Relaxed surfaces of CuGaGeTe4 (I-4)

Miller indices refer to the conventional cell with roughly a = 5.9 Å, c = 11.6 Å. A slab's termination, or an adsorbate's site, needn't be the most stable one. Unless it was free, the lattice is the bulk crystal's, which may come from another functional.

A (100) slab (4 Cu, 4 Ga, 4 Ge and 16 Te atoms), relaxed in r2SCAN+rVV10:
28
Lattice="5.8912 0 0 0 11.6682 0 0 0 26.3119" pbc="T T F"
Te 3.838 7.724 7.231
Te 1.864 9.779 7.295
Ge 3.433 0.156 8.536
Ga 5.769 8.769 8.843
Cu 3.218 6.253 9.13
Te 1.437 1.35 9.964
Te 4.486 4.287 10.005
Te 1.403 7.327 10.419
Te 4.354 10.208 10.439
Ga 2.897 2.799 11.563
Cu 0.139 11.649 11.706
Ge 5.785 5.72 11.778
Te 4.229 7.343 13.124
Te 1.579 10.005 13.056
Te 4.608 1.509 13.187
Te 1.367 4.171 13.256
Ge 3.052 11.554 14.534
Cu 2.807 5.815 14.606
Ga 0.049 8.633 14.749
Te 1.543 1.493 15.892
Te 4.483 4.374 15.873
Te 1.509 7.185 16.348
Te 4.351 10.121 16.307
Cu 5.619 0.419 17.182
Ga 3.068 2.935 17.469
Ge 5.404 5.99 17.775
Te 1.082 3.945 19.016
Te 4.999 1.89 19.081

A (101) slab (3 Cu, 3 Ga, 3 Ge and 12 Te atoms), relaxed in r2SCAN+rVV10 with the first 9 atoms held:
21
Lattice="5.8912 0 0 -2.9456 6.5355 0 0 0 29.5367" pbc="T T F"
Cu 2.946 3.88 11.889
Te 4.517 1.902 12.389
Ga 0 6.484 13.204
Te 1.608 4.547 13.986
Ge 0 2.553 14.518
Te 1.374 0.453 15.259
Te 4.284 3.309 16.439
Cu 2.946 1.225 17.148
Te 1.571 5.782 17.648
Te -1.426 4.556 7.223
Te 4.525 0.559 8.266
Ga 3.261 2.733 8.542
Ge 0.037 5.252 9.257
Te 1.275 3.068 10.096
Te -1.603 5.984 11.152
Ga 0.031 3.8 18.489
Te 1.651 1.873 19.241
Ge 2.908 6.481 19.82
Te -1.633 4.3 20.502
Cu 0.05 5.787 21.414
Te 4.792 0.734 21.989

A (112) slab (4 Cu, 4 Ga, 4 Ge and 16 Te atoms), relaxed in r2SCAN+rVV10 with the first 14 atoms held:
28
Lattice="7.1687 0 0 0 8.3314 0 0 0 25.4601" pbc="T T F"
Cu 2.327 0 10.52
Ga 5.912 2.083 10.52
Ge 2.327 4.166 10.52
Te 7.017 4.331 11.341
Te 3.677 6.274 11.281
Te 7.047 8.167 11.299
Te 3.485 2.057 11.55
Ge 7.075 0 13.91
Cu 7.075 4.166 13.91
Ga 3.491 6.249 13.91
Te 4.596 0.165 14.731
Te 1.256 2.108 14.671
Te 4.626 4.001 14.689
Te 1.065 6.223 14.94
Ge 4.845 0.224 6.621
Cu 4.809 4.375 7.828
Te 2.47 0.496 7.94
Te 6.106 2.247 7.908
Te 2.318 4.267 7.855
Ga 1.254 6.629 7.882
Te 5.886 6.593 8.169
Ga 1.155 1.954 17.299
Ge 4.695 4.211 17.311
Cu 4.654 8.211 17.305
Te 2.246 4.192 18.229
Te 2.292 8.136 18.211
Te 5.825 2.002 18.27
Te 5.947 6.255 18.278

A (112) slab (4 Cu, 4 Ga, 4 Ge and 16 Te atoms), relaxed in r2SCAN+rVV10 with the first 14 atoms held:
28
Lattice="7.1687 0 0 0 8.3314 0 0 0 25.4601" pbc="T T F"
Cu 2.327 0 10.52
Ga 5.912 2.083 10.52
Ge 2.327 4.166 10.52
Te 7.017 4.331 11.341
Te 3.677 6.274 11.281
Te 7.047 8.167 11.299
Te 3.485 2.057 11.55
Ge 7.075 0 13.91
Cu 7.075 4.166 13.91
Ga 3.491 6.249 13.91
Te 4.596 0.165 14.731
Te 1.256 2.108 14.671
Te 4.626 4.001 14.689
Te 1.065 6.223 14.94
Ge 4.847 0.224 6.635
Cu 4.812 4.377 7.829
Te 2.467 0.499 7.939
Te 6.112 2.25 7.909
Te 2.321 4.265 7.856
Ga 1.256 6.628 7.886
Te 5.888 6.595 8.181
Ga 1.163 1.952 17.307
Ge 4.699 4.19 17.312
Cu 4.657 8.202 17.298
Te 2.255 8.063 18.077
Te 2.242 4.196 18.194
Te 5.958 6.238 18.237
Te 5.831 1.984 18.264

A (211) slab (4 Cu, 4 Ga, 4 Ge and 16 Te atoms), relaxed in r2SCAN+rVV10 with the first 10 atoms held:
28
Lattice="7.1687 0 0 -0.0935 10.9906 0 0 0 24.3112" pbc="T T F"
Te 2.356 10.332 10.308
Cu 0 0 10.756
Te 0.978 6.35 11.134
Te 0.058 2.315 11.883
Ge 4.748 3.137 12.041
Te 5.917 9.258 12.27
Ga 3.491 10.201 12.684
Te 4.777 5.616 12.878
Cu 2.327 6.274 13.326
Te 3.398 1.634 13.704
Te 1.213 7.854 7.177
Te 7.118 3.417 7.746
Ga 6.335 9.027 8.179
Te 5.84 0.465 8.591
Cu 5.155 4.597 8.643
Te 4.834 7.052 9.079
Ge 2.373 7.839 9.492
Te 3.497 3.035 9.719
Ga 1.039 3.937 10.056
Te 2.361 8.625 14.455
Ge 7.041 9.523 14.644
Te 1.213 4.399 14.784
Ga 6.075 5.542 15.202
Cu 5.205 1.963 15.403
Te 0.18 0.803 15.775
Te 5.919 7.882 16.293
Ge 2.709 5.843 16.353
Te 4.691 4.027 16.816
